Relaxed surfaces of Zn8I2O15 (P-31m)

Miller indices refer to the conventional cell with roughly a = 5.2 Å, c = 11.4 Å. A slab's termination, or an adsorbate's site, needn't be the most stable one. Unless it was free, the lattice is the bulk crystal's, which may come from another functional.

A (0001) slab (2 I, 15 O and 8 Zn atoms), relaxed in r2SCAN:
25
Lattice="5.159 0 0 -2.5795 4.4678 0 0 0 25.8167" pbc="T T F"
O -0.715 1.374 8.205
O 1.747 3.161 8.205
O -1.032 4.4 8.205
Zn 2.58 1.489 8.295
I 0 0 9.152
O 3.631 0.061 10.454
O 0.817 1.293 10.454
O 3.291 3.114 10.454
Zn -0.849 1.517 11.657
Zn 1.69 2.975 11.657
Zn -0.842 4.444 11.657
O 0 0 12.908
O 2.58 1.489 12.946
O 0 2.979 12.871
Zn 3.421 0.023 14.16
Zn 0.889 1.493 14.16
Zn 3.428 2.951 14.16
O -0.711 1.354 15.363
O 1.763 3.175 15.363
O -1.052 4.407 15.363
I 0 0 16.665
Zn 0 2.979 17.522
O 3.611 0.068 17.612
O 0.832 1.306 17.612
O 3.295 3.094 17.612

A (0001) slab (2 I, 15 O and 8 Zn atoms), relaxed in r2SCAN with the first 10 atoms held:
25
Lattice="5.159 0 0 -2.5795 4.4678 0 0 0 24.5464" pbc="T T F"
Zn 3.416 0 10.838
Zn 0.872 1.51 10.838
Zn -1.708 2.958 10.838
O 1.513 0 12.033
O -0.757 1.311 12.033
O 1.823 3.157 12.033
I 0 0 13.303
O 3.547 0 14.221
O 0.806 1.396 14.221
O -1.773 3.071 14.221
O 3.349 0 7.42
O 0.905 1.568 7.42
O -1.675 2.9 7.42
Zn 1.664 0 8.161
Zn -0.832 1.441 8.161
Zn 1.747 3.027 8.161
O 0 0 9.484
O 2.58 1.489 9.844
O 0 2.979 9.844
Zn 2.58 1.489 15.174
Zn 0 2.979 15.174
O 1.819 0 16.572
O -0.909 1.575 16.572
O 1.67 2.893 16.572
I 0 0 17.104

A (10-10) slab (6 I, 45 O and 24 Zn atoms), relaxed in r2SCAN:
75
Lattice="5.159 0 0 0 11.5367 0 0 0 26.2349" pbc="T T F"
O 1.482 1.179 7.246
O 3.007 3.288 7.217
Zn 1.546 4.604 7.202
O 0 5.768 7.171
Zn 3.613 6.933 7.202
O 2.152 8.248 7.217
O 3.677 10.358 7.246
Zn 0 0 7.518
Zn 4.229 4.413 8.445
Zn 0.93 7.123 8.445
O 2.58 5.768 8.498
O 3.974 1.211 8.616
I 2.355 2.074 8.599
I 2.804 9.463 8.599
O 1.185 10.326 8.616
O 0.856 3.372 8.685
O 4.303 8.165 8.685
O 3.179 3.364 9.864
O 1.98 8.173 9.864
O 1.64 1.121 10.049
O 3.519 10.416 10.049
Zn 1.624 4.567 10.15
Zn 3.535 6.97 10.15
O 0 5.768 10.168
Zn 0 0 10.267
Zn 2.58 0 11.627
Zn 4.265 4.523 11.576
O 2.58 5.768 11.613
Zn 0.894 7.014 11.576
O 4.291 1.157 11.724
O 0.868 10.38 11.724
O 0.719 3.311 11.809
O 4.44 8.226 11.809
O 1.551 1.123 13.117
I 5.121 2.077 13.117
O 3.614 3.343 13.117
Zn 1.715 4.53 13.117
O 0 5.768 13.117
Zn 3.444 7.007 13.117
O 1.545 8.193 13.117
I 0.038 9.46 13.117
O 3.608 10.414 13.117
O 0.719 3.311 14.426
O 4.44 8.226 14.426
O 4.291 1.157 14.511
O 0.868 10.38 14.511
Zn 2.58 0 14.608
O 2.58 5.768 14.622
Zn 4.265 4.523 14.659
Zn 0.894 7.014 14.659
Zn 0 0 15.968
Zn 1.624 4.567 16.085
O 0 5.768 16.067
Zn 3.535 6.97 16.085
O 1.64 1.121 16.186
O 3.519 10.416 16.186
O 3.179 3.364 16.371
O 1.98 8.173 16.371
O 0.856 3.372 17.549
O 4.303 8.165 17.549
O 3.974 1.211 17.619
I 2.355 2.074 17.636
I 2.804 9.463 17.636
O 1.185 10.326 17.619
O 2.58 5.768 17.737
Zn 4.229 4.413 17.79
Zn 0.93 7.123 17.79
Zn 0 0 18.717
O 1.482 1.179 18.989
O 3.007 3.288 19.018
Zn 1.546 4.604 19.033
Zn 3.613 6.933 19.033
O 2.152 8.248 19.018
O 3.677 10.358 18.989
O 0 5.768 19.064

A (11-24) slab (12 I, 90 O and 48 Zn atoms), relaxed in r2SCAN with the first 56 atoms held:
150
Lattice="8.9357 0 0 0 15.4777 0 0 0 25.8163" pbc="T T F"
O 0 13.558 10.811
Zn 4.468 9.229 11.047
O 3.157 10.777 10.985
O 5.778 10.777 10.985
Zn 1.51 9.253 11.073
Zn 7.426 9.253 11.073
Zn 2.979 0 11.258
Zn 5.957 0 11.258
O 0 7.739 11.258
O 2.979 7.739 11.258
O 5.957 7.739 11.258
Zn 1.51 6.225 11.442
Zn 7.426 6.225 11.442
O 3.157 4.7 11.53
O 5.778 4.7 11.53
Zn 4.468 6.249 11.468
O 0 1.92 11.704
O 3.071 2.027 11.824
O 5.864 2.027 11.824
I 4.468 3.249 11.812
O 0 4.907 11.76
I 0 13.948 12.625
O 1.396 15.17 12.614
O 7.539 15.17 12.614
O 4.468 12.291 12.678
O 4.468 15.277 12.734
O 1.311 12.497 12.908
O 7.625 12.497 12.908
Zn 0 10.949 12.97
Zn 2.958 10.972 12.996
Zn 5.977 10.972 12.996
Zn 1.489 1.72 13.18
Zn 7.446 1.72 13.18
O 1.489 9.458 13.18
O 4.468 9.458 13.18
O 7.446 9.458 13.18
Zn 2.958 7.945 13.365
Zn 5.977 7.945 13.365
Zn 0 7.968 13.391
O 1.311 6.42 13.452
O 7.625 6.42 13.452
O 4.468 3.64 13.626
O 1.396 3.747 13.746
O 7.539 3.747 13.746
I 0 4.969 13.735
O 4.468 6.626 13.683
I 4.468 0.19 14.548
O 3.071 1.412 14.537
O 5.864 1.412 14.537
O 0 14.01 14.6
O 0 1.519 14.657
O 3.157 14.217 14.831
O 5.778 14.217 14.831
Zn 1.51 12.692 14.918
Zn 4.468 12.668 14.892
Zn 7.426 12.692 14.918
O 0.351 4.351 6.75
O 2.947 6.957 6.878
O 2.827 1.332 7.052
Zn 7.547 4.356 7.102
O 4.814 14.116 7.076
O 5.761 4.363 7.174
Zn 1.639 5.65 7.163
Zn 4.343 5.717 7.289
O 5.319 1.152 7.399
Zn 1.385 2.774 7.468
O 2.983 4.049 7.534
Zn 4.534 2.899 7.653
Zn 7.083 0.45 7.788
O 7.681 14.157 7.766
O 2.336 14.32 7.832
I 3.808 15.458 7.788
O 8.708 1.58 7.9
Zn 6.19 13.038 8.105
Zn 3.083 8.207 8.335
I 8.796 10.417 8.481
O 0.907 12.092 8.5
Zn 2.687 12.531 8.572
O 7.261 11.519 8.721
Zn 0.339 14.198 8.824
O 7.666 8.849 8.929
O 4.487 12.015 8.906
O 4.626 8.9 9.042
O 1.393 9.1 8.98
O 4.585 5.936 9.241
Zn 5.91 7.514 9.165
O 1.383 5.918 9.28
O 7.422 6.045 9.309
Zn 0.067 7.413 9.261
O 1.254 2.981 9.518
Zn 6.015 4.521 9.511
Zn 2.988 4.59 9.508
O 4.138 0.196 9.557
O 7.617 3.223 9.585
Zn 0.009 4.62 9.712
O 1.106 0.325 9.799
O 4.478 3.155 9.847
O 7.304 0.58 9.854
I 8.804 1.718 9.863
O 8.83 10.596 10.51
Zn 7.505 12.235 10.572
O 3.071 13.44 10.595
O 5.86 13.463 10.592
I 4.426 12.23 10.795
Zn 2.959 3.421 15.027
Zn 5.978 3.421 15.027
O 2.964 11.279 14.96
O 5.976 11.29 14.952
O 8.922 11.152 15.058
O 3.123 8.134 15.361
O 5.816 8.142 15.359
Zn 4.462 9.702 15.527
Zn 1.571 9.778 15.5
Zn 7.347 9.77 15.518
O 0 5.349 15.551
O 3.095 5.364 15.592
O 5.845 5.365 15.591
I 4.469 6.67 15.661
O 8.934 8.381 15.83
O 4.468 0.27 16.486
I 0.001 1.844 16.49
O 1.422 3.114 16.462
O 4.47 3.059 16.491
O 7.516 3.115 16.462
O 1.271 0.459 16.917
O 7.665 0.461 16.918
Zn 1.64 5.115 16.907
Zn 7.297 5.116 16.909
Zn 0 14.401 16.875
Zn 2.935 14.521 16.865
Zn 6.002 14.523 16.865
O 1.518 13.091 17
O 7.418 13.094 17.003
Zn 8.933 11.521 17.21
O 4.469 13.034 17.195
O 4.468 10.356 17.34
O 4.473 6.847 17.408
O 1.498 10.314 17.409
O 7.429 10.321 17.421
Zn 2.999 11.562 17.37
Zn 5.932 11.568 17.378
I 0.005 8.022 17.686
O 1.369 6.839 17.77
O 7.58 6.835 17.777
I 4.469 3.532 18.238
O 2.964 4.454 18.509
O 5.974 4.454 18.51
O 0.002 2.32 18.687
O 0.002 3.552 18.912
O 4.468 2.092 19.239

A (11-24) slab (12 I, 90 O and 48 Zn atoms), relaxed in r2SCAN with the first 56 atoms held:
150
Lattice="8.9357 0 0 0 15.4777 0 0 0 25.8163" pbc="T T F"
O 0 13.558 10.811
Zn 4.468 9.229 11.047
O 3.157 10.777 10.985
O 5.778 10.777 10.985
Zn 1.51 9.253 11.073
Zn 7.426 9.253 11.073
Zn 2.979 0 11.258
Zn 5.957 0 11.258
O 0 7.739 11.258
O 2.979 7.739 11.258
O 5.957 7.739 11.258
Zn 1.51 6.225 11.442
Zn 7.426 6.225 11.442
O 3.157 4.7 11.53
O 5.778 4.7 11.53
Zn 4.468 6.249 11.468
O 0 1.92 11.704
O 3.071 2.027 11.824
O 5.864 2.027 11.824
I 4.468 3.249 11.812
O 0 4.907 11.76
I 0 13.948 12.625
O 1.396 15.17 12.614
O 7.539 15.17 12.614
O 4.468 12.291 12.678
O 4.468 15.277 12.734
O 1.311 12.497 12.908
O 7.625 12.497 12.908
Zn 0 10.949 12.97
Zn 2.958 10.972 12.996
Zn 5.977 10.972 12.996
Zn 1.489 1.72 13.18
Zn 7.446 1.72 13.18
O 1.489 9.458 13.18
O 4.468 9.458 13.18
O 7.446 9.458 13.18
Zn 2.958 7.945 13.365
Zn 5.977 7.945 13.365
Zn 0 7.968 13.391
O 1.311 6.42 13.452
O 7.625 6.42 13.452
O 4.468 3.64 13.626
O 1.396 3.747 13.746
O 7.539 3.747 13.746
I 0 4.969 13.735
O 4.468 6.626 13.683
I 4.468 0.19 14.548
O 3.071 1.412 14.537
O 5.864 1.412 14.537
O 0 14.01 14.6
O 0 1.519 14.657
O 3.157 14.217 14.831
O 5.778 14.217 14.831
Zn 1.51 12.692 14.918
Zn 4.468 12.668 14.892
Zn 7.426 12.692 14.918
O 0.352 4.352 6.751
O 2.948 6.958 6.877
O 2.823 1.331 7.051
Zn 7.548 4.358 7.102
O 4.812 14.115 7.076
O 5.762 4.364 7.176
Zn 1.64 5.651 7.163
Zn 4.344 5.717 7.29
O 5.316 1.152 7.398
Zn 1.385 2.774 7.467
O 2.984 4.05 7.535
Zn 4.534 2.899 7.655
Zn 7.081 0.45 7.789
O 7.68 14.157 7.766
O 2.333 14.317 7.832
I 3.805 15.458 7.788
O 8.706 1.58 7.9
Zn 6.19 13.037 8.103
Zn 3.084 8.208 8.334
I 8.796 10.416 8.481
O 0.907 12.09 8.501
Zn 2.688 12.529 8.571
O 7.261 11.519 8.72
Zn 0.339 14.199 8.823
O 7.666 8.849 8.93
O 4.487 12.014 8.906
O 4.626 8.9 9.042
O 1.392 9.101 8.979
O 4.586 5.936 9.241
Zn 5.91 7.515 9.165
O 1.383 5.918 9.279
O 7.422 6.046 9.31
Zn 0.068 7.413 9.261
O 1.253 2.98 9.518
Zn 6.015 4.522 9.511
Zn 2.988 4.59 9.508
O 4.135 0.197 9.557
O 7.617 3.223 9.586
Zn 0.009 4.62 9.712
O 1.105 0.325 9.798
O 4.478 3.155 9.847
O 7.303 0.579 9.855
I 8.803 1.718 9.863
O 8.83 10.596 10.511
Zn 7.506 12.235 10.572
O 3.071 13.44 10.595
O 5.861 13.463 10.591
I 4.426 12.23 10.795
Zn 2.961 3.425 15.024
Zn 5.978 3.425 15.024
O 2.964 11.28 14.961
O 5.976 11.29 14.953
O 8.923 11.151 15.06
O 3.123 8.138 15.361
O 5.818 8.145 15.358
Zn 4.462 9.702 15.524
Zn 1.573 9.774 15.5
Zn 7.346 9.767 15.519
O -0.001 5.346 15.551
O 3.094 5.366 15.599
O 5.846 5.367 15.598
I 4.469 6.669 15.664
O 8.934 8.38 15.831
O 1.431 3.108 16.445
O 7.507 3.108 16.448
O 4.468 0.269 16.488
I 0.001 1.847 16.491
O 4.47 3.057 16.488
O 1.271 0.458 16.919
O 7.666 0.46 16.92
Zn 1.636 5.097 16.919
Zn 7.301 5.099 16.921
Zn 0 14.402 16.881
Zn 2.929 14.53 16.862
Zn 6.007 14.532 16.863
O 1.519 13.092 17.001
O 7.415 13.096 17.004
Zn 8.934 11.518 17.209
O 4.468 13.031 17.193
O 4.469 10.361 17.338
O 4.473 6.856 17.41
O 1.504 10.318 17.409
O 7.424 10.326 17.421
Zn 2.998 11.569 17.367
Zn 5.933 11.576 17.375
I 0.005 8.01 17.684
O 1.371 6.831 17.77
O 7.578 6.828 17.776
I 4.469 3.521 18.237
O 2.966 4.446 18.511
O 5.972 4.445 18.514
O 0.003 2.404 18.668
O 0.003 3.652 18.825
O 4.467 2.078 19.233
